Relaxed structures: amorphous Si55Al40B5 oxynitride with 42% N

A learned potential made each cell by melting and quenching, and DFT then relaxed it at 0 K.

A cell of the glass, with its volume free (Al17B2N25O35Si22), relaxed in r2SCAN+rVV10:
101
Lattice="10.4471 0 0 0 10.4471 0 0 0 10.4471" pbc="T T T"
O 9.449 8.614 0.122
Al 7.518 9.1 0.118
O 3.882 0.89 0.356
N 4.39 4.03 0.529
O 7.57 3.21 0.729
Si 0.631 3.493 0.724
Si 5.452 5.319 0.771
O 4.861 6.841 0.799
N 5.729 9.567 0.802
Al 3.4 2.602 0.945
Al 9.409 0.7 1.37
O 10.432 6.597 1.395
N 10.36 2.223 1.578
O 7.663 8.128 1.581
Si 4.671 0.066 1.67
O 1.499 4.408 1.715
Al 9.393 7.928 1.902
Al 1.658 9.285 1.88
O 6.576 5.375 2.012
O 3.301 9.829 2.233
Al 7.761 4.007 2.258
O 2.201 7.633 2.267
N 10.278 9.531 2.438
Al 1.329 6.031 2.491
O 2.753 2.212 2.567
N 5.19 1.336 2.714
Al 6.905 7.077 2.731
O 8.401 0.66 2.928
O 9.214 4.646 2.85
Al 0.952 2.45 3.094
O 2.992 5.646 3.446
Al 3.566 7.376 3.413
Al 6.846 1.378 3.541
O 8.542 7.079 3.463
N 5.434 7.518 3.595
Si 3.906 1.896 3.752
O 7.287 3.13 3.764
Si 9.69 10.381 3.837
Si 9.402 5.77 4.014
O 0.453 6.313 4.011
N 0.497 1.001 4.191
N 1.214 3.646 4.388
Si 2.607 4.506 4.572
O 3.244 0.714 4.669
N 4.068 3.375 4.679
O 6.591 0.599 4.991
Si 5.227 8.121 5.119
N 3.567 8.228 5.112
Si 1.712 0.472 5.236
O 9.055 9.708 5.242
Si 7.927 3.546 5.353
N 8.492 5.198 5.377
O 9.138 2.532 5.59
Al 0.402 2.941 5.838
N 1.379 9.343 5.768
Si 5.043 3.834 6.041
O 2.358 5.366 5.967
B 2.53 8.506 6.048
O 6.365 8.591 6.105
Al 7.39 10.029 6.066
O 4.905 5.495 6.172
N 6.564 3.164 6.346
O 1.733 1.726 6.362
B 8.453 6.241 6.437
O 9.375 7.25 6.424
Al 10.165 8.805 6.474
O 4.923 1.153 7.136
Si 3.485 5.348 7.085
Al 3.32 1.835 7.295
O 0.278 3.894 7.291
O 2.617 7.932 7.279
O 7.434 6.171 7.358
Si 6.358 1.808 7.487
N 3.943 3.638 7.476
N 7.64 0.663 7.595
N 9.922 9.595 8.179
Si 8.966 0.51 8.642
N 2.567 0.785 8.558
Si 9.958 3.489 8.615
O 8.333 3.607 8.558
N 3.459 5.917 8.66
Si 2.669 7.415 8.807
N 10.171 1.76 8.923
Si 7.263 6.5 8.937
O 6.112 2.517 9.001
Al 4.463 4.389 9.151
N 1.07 7.42 9.38
N 6.561 7.971 9.388
Si 1.23 1.233 9.484
Si 0.23 8.877 9.536
N 6.273 5.129 9.622
O 8.679 6.314 9.623
N 3.652 8.634 9.639
Si 7.159 3.589 9.663
Si 3.073 10.211 9.777
N 0.051 4.384 9.921
Al 10.314 6.182 10.119
O 8.395 0.334 10.302
Si 5.175 8.229 10.344
O 1.881 2.535 10.377
N 1.347 10.086 10.432

A cell of the glass, with its volume free (Al15B2N25O34Si23), relaxed in r2SCAN+rVV10:
99
Lattice="10.2982 0 0 0 10.2982 0 0 0 10.2982" pbc="T T T"
O 7.481 5.665 0.027
Si 9.17 0.231 0.072
Al 9.952 7.684 0.139
N 7.615 0.967 0.162
O 2.567 0.388 0.297
Al 2.819 6.717 0.331
Si 8.154 4.204 0.5
O 1.499 8.119 0.701
Al 3.751 1.806 0.838
N 6.675 3.415 0.838
N 4.061 8.29 0.751
O 6.786 8.765 0.801
O 4.182 5.51 0.859
N 1.83 5.292 1.229
Si 2.685 9.263 1.158
B 3.074 4.67 1.257
Si 6.759 1.815 1.389
O 5.252 1.15 1.451
O 9.734 10.235 1.567
O 9.279 4.161 1.653
Al 5.37 4.38 1.654
N 3.641 3.441 1.843
N 8.937 7.362 1.75
Si 7.411 8.129 2.188
Al 0.558 4.494 2.344
N 3.011 9.652 2.748
O 7.524 1.862 2.816
O 6.05 7.475 2.794
Al 4.577 8.438 2.849
Si 9.942 7.193 3.088
O 5.979 4.742 3.191
Si 9.574 9.917 3.155
O 1.485 3.123 3.282
N 7.939 9.267 3.437
Si 3.123 3.459 3.485
N 0.328 8.611 3.588
N 0.086 5.722 3.721
Al 3.872 0.549 3.936
N 9.92 1.093 3.904
O 5.369 9.852 3.873
Si 8.475 1.978 4.127
O 3.217 4.951 4.146
O 3.427 7.582 4.107
N 4.003 2.315 4.261
Al 1.983 8.814 4.38
Al 1.177 1.726 4.602
Si 6.395 5.067 4.688
Si 6.854 9.838 4.686
N 8.969 3.462 4.851
Si 9.258 5.161 4.88
N 7.802 6.047 4.874
Si 3.753 6.22 4.955
N 2.377 0.219 5.079
N 7.577 1.019 5.285
O 5.32 6.167 5.319
O 6.2 3.754 5.622
Al 4.928 2.584 5.816
O 1.469 2.84 5.891
O 1.486 8.09 6.019
N 6.528 8.834 6.112
Al 7.483 7.282 6.206
B 9.299 3.527 6.298
N 4.834 0.784 6.393
O 3.151 6.294 6.47
O 9.836 10.239 6.453
Si 3.192 0.282 6.571
N 9.696 4.925 6.589
Si 8.596 0.926 6.682
O 9.227 7.531 6.833
Al 0.173 8.781 6.973
O 3.784 9 7.088
N 9.203 2.442 7.189
N 3.744 3.481 7.232
Si 5.409 9.644 7.159
Si 2.157 2.731 7.34
Al 2.513 7.75 7.473
Si 9.291 6.103 7.742
N 2.372 1.102 7.755
Al 3.757 5.326 7.823
O 7.566 6.168 7.775
O 7.758 0.308 7.905
O 6.152 2.239 8.429
O 1.348 8.912 8.358
O 1.143 3.398 8.453
Si 4.887 3.226 8.596
N 5.328 4.848 8.631
Si 9.969 2.681 8.733
O 2.875 6.567 8.829
N 5.551 9.871 8.915
Si 6.725 0.832 9.02
Al 1.488 0.291 9.067
Si 6.511 5.918 9.053
O 9.999 6.453 9.133
O 5.746 7.33 9.142
O 8.94 3.719 9.445
N 10.268 1.217 9.528
O 3.894 2.664 9.692
O 9.248 9.062 9.668
Si 5.505 8.612 10.108

A cell of the glass, with its volume free (Al17B2N25O35Si22), relaxed in r2SCAN+rVV10:
101
Lattice="10.5856 0 0 0 10.5856 0 0 0 10.5856" pbc="T T T"
Si 3.446 8.601 0.008
N 8.138 2.114 0.225
O 2.146 7.546 0.192
N 7.98 7.318 0.646
N 7.491 10.015 0.785
N 2.741 1.21 1.02
O 6.175 4.313 1.12
O 8.92 4.727 1.197
Si 4.623 4.776 1.178
O 10.57 6.659 1.155
O 4.717 6.422 1.331
Si 8.112 0.897 1.457
Al 7.589 3.44 1.53
N 3.946 8.928 1.577
O 9.727 0.602 1.742
Si 9.035 6.339 1.651
Si 7.575 8.656 1.777
Al 1.33 7.562 1.92
Al 2.871 2.655 2.074
N 1.114 9.344 2.19
Al 2.754 10.235 2.266
Si 4.86 7.711 2.385
N 3.8 4.122 2.508
N 7.576 1.952 2.688
Si 10.264 9.975 2.72
O 8.915 8.968 2.795
N 6.453 8.119 2.912
O 8.847 6.462 3.226
O 1.985 2.056 3.44
N 1.707 6.715 3.533
Al 3.458 5.203 3.902
N 4.096 7.176 3.866
O 3.332 10.252 3.928
Al 7.748 7.439 4.19
B 2.699 7.459 4.263
O 10.408 10.501 4.281
Si 7.253 2.042 4.351
O 6.59 3.556 4.396
O 10 4.363 4.39
Al 0.696 5.601 4.677
O 6.157 0.905 4.794
Si 2.025 2.751 4.875
N 2.094 4.418 4.912
O 6.707 6.152 4.879
Al 5.106 6.919 5.407
Si 3.079 9.841 5.442
O 0.482 2.21 5.519
Si 9.695 3.278 5.529
Si 6.237 4.689 5.467
N 4.581 5.116 5.543
N 2.59 8.202 5.534
N 8.498 2.069 5.566
Si 0.331 0.504 5.659
O 8.071 8.157 5.767
N 3.16 2.455 6.069
N 1.836 0.131 6.292
Si 5.775 0.512 6.338
N 0.833 6.329 6.413
Al 3.245 4.255 6.483
N 4.218 10.477 6.584
O 9.998 0.089 6.936
Si 1.925 7.494 6.947
N 5.589 7.818 6.909
Si 3.075 1.118 7.031
N 9.803 4.19 7.01
N 6.855 4.317 7.045
Si 7.128 8.583 7.025
O 5.662 1.937 7.121
N 7.041 10.281 7.077
Al 8.404 0.916 7.272
Si 0.508 5.187 7.624
Si 8.347 4.071 7.841
O 1.9 4.241 7.807
O 3.241 6.806 7.771
Si 5.757 3.312 7.914
O 4.295 3.967 7.996
O 1.18 8.449 8.089
Si 4.785 7.211 8.289
N 8.396 2.436 8.431
Al 0.049 9.878 8.538
O 7.701 8.103 8.6
O 2.938 1.703 8.73
O 5.741 6.109 9.021
O 8.973 0.117 9.052
Al 2.962 3.619 9.099
N 0.256 5.817 9.146
O 8.322 5.034 9.22
O 6.211 2.883 9.427
O 0.731 0.702 9.483
O 4.585 8.235 9.529
B 7.479 2.394 9.576
Al 7.321 6.545 9.603
Al 0.677 7.427 9.733
Al 9.771 1.736 9.77
O 2.765 9.856 9.805
O 10.119 8.74 9.862
Al 8.4 9.222 9.919
Si 2.296 0.772 10.067
O 0.14 3.157 10.14
Al 9.958 4.69 10.242
O 3.609 4.223 10.558

A cell of the glass, with its volume free (Al16B2N24O33Si21), relaxed in r2SCAN+rVV10:
96
Lattice="10.2858 0 0 0 10.2858 0 0 0 10.2858" pbc="T T T"
O 3.725 6.604 0.01
O 4.319 9.086 0.034
N 8.229 2.118 0.116
N 9.626 7.201 0.112
Si 10.265 8.728 0.112
Al 5.25 7.633 0.236
O 1.701 8.512 0.263
Al 7.867 6.35 0.412
N 5.427 2.162 0.547
Al 1.572 2.089 0.573
O 2.694 0.702 0.71
O 5.887 4.763 0.707
B 6.754 9.557 0.934
N 1.258 5.412 1.059
Al 2.356 6.923 1.197
N 9.688 9.868 1.236
Si 6.983 2 1.303
O 2.909 3.186 1.283
O 6.294 8.405 1.421
Al 4.035 1.801 1.637
N 7.17 0.331 1.839
N 0.575 2.685 1.944
Si 1.611 4.036 2.008
Si 6.382 4.691 2.299
N 7.525 6.008 2.29
N 7.012 3.124 2.593
Si 8.644 10.027 2.591
N 3.083 7.231 2.777
O 5.066 4.92 3.21
O 8.393 8.533 3.291
N 4.162 1.272 3.399
O 2.161 4.509 3.486
Al 0.056 2.114 3.581
Al 3.605 5.712 3.621
Si 7.77 7.039 3.577
N 8.91 0.891 3.869
O 1.999 9.941 3.986
O 9.381 3.491 4.13
Al 7.766 2.614 4.162
Al 2.545 8.275 4.165
Si 2.769 0.978 4.442
O 6.411 7.121 4.449
O 1.651 2.216 4.593
Si 5.187 0.824 4.704
O 8.97 6.436 4.796
O 6.082 9.633 4.802
O 1.156 7.505 4.933
O 6.608 1.544 5.033
Al 1.944 4.027 5.262
Al 7.863 10.273 5.269
Al 9.107 4.662 5.403
O 3.188 5.446 5.393
N 3.981 7.977 5.472
Si 5.695 8.153 5.491
Si 10.026 7.57 5.649
O 7.612 3.688 5.734
N 3.826 0.772 5.806
N 9.241 9.019 5.899
O 0.408 4.427 6.134
Si 3.528 6.689 6.468
O 5.078 3.681 6.573
O 0.269 0.933 6.854
N 6.649 8.113 6.898
O 2.386 3.442 6.963
Si 6.626 4.032 7.04
O 7.243 5.553 7.105
O 10.242 6.874 7.141
O 7.911 0.328 7.206
Si 9.483 10.031 7.214
Si 3.866 0.428 7.5
Si 3.875 3.323 7.639
N 4.748 6.369 7.626
Al 0.636 3.582 7.806
B 0.976 6.258 7.79
N 2.367 6.476 7.757
Si 6.404 6.75 7.852
O 5.21 10.027 7.85
O 9.239 3.202 8.036
Al 6.758 9.488 8.102
O 3.992 1.866 8.239
Al 1.092 0.733 8.354
N 2.567 10.002 8.382
N 6.678 3.531 8.675
O 0.649 5.218 8.722
Si 3.658 5.863 8.82
N 9.958 9.833 8.948
N 3.981 4.214 9.091
O 1.176 2.304 9.157
Si 8.301 3.431 9.342
N 6.614 7 9.49
O 7.206 9.75 9.841
Si 5.429 3.607 9.899
Si 2.898 9.647 10.006
Al 8.724 0.446 10.158
N 8.768 4.8 10.212
Si 10.226 5.599 10.262

A cell of the glass, with its volume free (Al15B2N25O34Si23), relaxed in r2SCAN+rVV10:
99
Lattice="10.4615 0 0 0 10.4615 0 0 0 10.4615" pbc="T T T"
O 3.645 5.525 0.038
Si 9.656 6.642 0.141
Si 4.489 4.203 0.254
O 5.931 7.589 0.316
N 0.961 8.972 0.298
O 7.941 9.482 0.537
B 1.566 7.644 0.725
O 5.258 1.671 0.918
N 0.745 6.493 0.926
O 2.971 7.8 0.902
N 10.366 0.665 1.104
Si 7.232 8.1 1.104
O 8.478 7.057 1.199
Al 3.184 9.553 1.318
B 0.814 9.939 1.351
O 7.838 1.33 1.609
Si 8.753 10.453 1.568
O 4.612 4.088 1.933
O 0.279 3.641 1.975
Al 0.857 5.235 2.324
Si 4.856 1.22 2.41
N 4.556 10.039 2.434
N 1.605 9.663 2.539
Al 0.048 2.079 2.632
O 6.809 8.439 2.607
O 3.365 1.982 2.729
O 7.568 3.961 2.724
O 9.311 9.632 2.838
Si 7.62 2.319 2.893
Si 3.596 3.585 3.074
O 2.346 4.628 3.176
Si 5.49 8.985 3.356
N 6.049 1.845 3.451
Al 0.072 8.524 3.568
N 9.031 2.007 3.747
O 4.497 7.712 3.652
N 0.598 6.558 3.818
O 6.348 5.957 3.925
Si 7.403 4.764 4.156
O 0.865 1.308 4.27
Al 1.996 10.346 4.254
O 8.963 7.931 4.488
O 4.18 3.237 4.684
Al 2.126 5.878 4.697
Si 5.09 6.609 4.702
O 3.857 5.552 4.837
N 6.163 9.557 4.804
Si 5.724 2.512 4.972
N 8.782 5.215 5.043
Si 9.742 6.558 5.017
Si 9.819 1.488 5.138
O 1.063 9.009 5.109
O 3.47 10.253 5.142
Al 7.958 9.231 5.268
N 6.874 3.636 5.365
O 1.679 4.499 5.761
Si 4.945 10.259 5.78
N 9.128 0.14 5.873
N 5.424 1.422 6.169
Al 3.435 3.965 6.224
O 2.498 7.063 6.24
N 10.007 2.75 6.32
Al 8.468 3.85 6.272
N 5.286 7.136 6.269
N 10.272 7.048 6.575
Si 1.194 8.085 6.553
Si 1.015 3.39 6.785
N 2.501 2.644 7.218
Si 3.944 6.655 7.204
N 7.831 8.826 7.169
O 3.892 5.065 7.476
N 5.088 9.823 7.491
Si 8.648 10.334 7.511
Al 6.089 8.074 7.644
Si 5.908 0.909 7.705
Al 8.796 7.354 7.748
O 7.5 0.944 7.954
O 8.265 4.211 7.982
N 1.636 8.92 7.97
O 7.207 6.657 8.343
O 0.815 3.972 8.453
Al 3.47 9.342 8.539
N 4.211 7.612 8.588
N 9.81 10.342 8.817
O 5.267 1.749 8.866
Si 2.21 2.833 8.891
Al 9.602 3.886 9.114
Si 0.349 8.953 9.129
Al 7.259 5.127 9.193
N 9.806 7.585 9.228
O 1.299 1.621 9.457
Si 10.264 1.171 9.846
O 9.272 2.399 9.829
Si 4.293 1.414 10.106
N 3.42 2.956 10.074
O 5.973 4.404 10.063
O 8.97 5.199 10.104
N 3.56 10.353 10.113
Al 4.316 7.074 10.327

A cell of the glass, with its volume free (Al17B2N25O35Si22), relaxed in r2SCAN+rVV10:
101
Lattice="10.6975 0 0 0 10.6975 0 0 0 10.6975" pbc="T T T"
Al 10.426 2.425 0.088
O 0.827 0.928 0.271
O 9.8 7.097 0.397
O 5.336 6.507 0.484
O 5.206 4.072 0.595
Al 8.126 6.924 0.824
Si 5.414 8.195 0.825
N 8.129 0.419 0.918
N 5.441 1.214 1.064
O 0.909 5.452 1.089
O 1.511 8.002 1.124
N 7.066 8.395 1.172
Si 0.321 6.995 1.432
O 2.873 1.757 1.509
Al 4.439 2.703 1.463
N 9.672 3.073 1.607
Si 8.148 3.868 1.552
Al 1.867 4.034 1.795
Al 1.469 0.675 1.914
Si 6.923 1.279 1.866
Al 4.898 5.353 1.857
Si 7.85 9.701 1.902
N 7.934 5.509 2.161
N 4.409 8.335 2.19
O 3.56 4.22 2.259
Al 2.578 8.474 2.384
O 9.164 9.008 2.509
N 7.096 2.85 2.551
O 1.919 10.03 2.89
O 0.149 1.005 3.035
O 10.525 6.964 2.992
N 7.008 10.695 3.041
Si 10.407 2.621 3.109
O 1.117 3.393 3.182
N 5.612 6.125 3.435
Si 7.315 5.95 3.729
Si 4.483 7.404 3.668
N 2.712 7.243 3.786
Si 9.594 8.068 3.774
O 9.435 2.86 4.336
Al 7.741 2.951 4.278
Al 0.81 10.446 4.408
Si 6.329 0.236 4.528
O 4.742 0.484 4.58
N 8.245 7.226 4.565
O 10.405 9.086 4.698
O 7.553 4.646 4.973
O 6.979 1.631 5.171
Si 2.695 8.052 5.264
N 4.471 8.132 5.255
O 0.754 1.127 5.517
N 2.206 9.67 5.493
O 6.686 9.728 5.564
Al 3.581 0.07 5.749
Si 8.139 7.282 6.33
Si 5.632 8.745 6.292
B 8.208 4.587 6.381
O 4.933 5.158 6.477
B 1.408 1.574 6.585
O 1.838 7.625 6.666
O 1.88 5.179 6.832
N 2.827 1.249 6.866
N 6.517 7.452 6.95
Al 7.233 1.822 6.963
N 8.612 5.8 7.017
O 8.926 8.511 6.993
N 8.282 3.338 7.054
O 8.364 0.523 7.229
Al 1.526 9.361 7.232
N 5.495 2.325 7.429
O 4.752 9.678 7.371
N 0.788 2.588 7.497
Si 1.938 3.779 7.507
Si 4.986 3.923 7.562
Si 5.398 6.345 7.557
Si 9.21 9.932 7.721
O 0.089 10.145 7.65
Al 2.4 6.502 7.905
Si 3.922 1.838 8.022
Al 9.754 2.927 8.102
N 3.438 3.528 8.189
N 4.127 7.159 8.277
O 5.843 4.996 8.593
O 2.519 9.245 8.663
Al 8.815 5.53 8.845
Si 4.062 8.826 8.757
N 10.138 4.381 9.315
O 8.773 9.816 9.304
O 6.628 0.689 9.421
O 1.652 6.028 9.379
O 9.266 1.769 9.509
N 3.842 1.14 9.556
Si 8.194 0.496 9.93
O 7.636 6.287 9.895
Si 0.843 4.877 10.14
N 4.907 9.295 10.202
Si 5.217 0.387 10.29
Al 6.341 5.047 10.331
Al 2.351 1.757 10.452
N 1.524 3.394 10.653
O 7.662 3.892 10.695
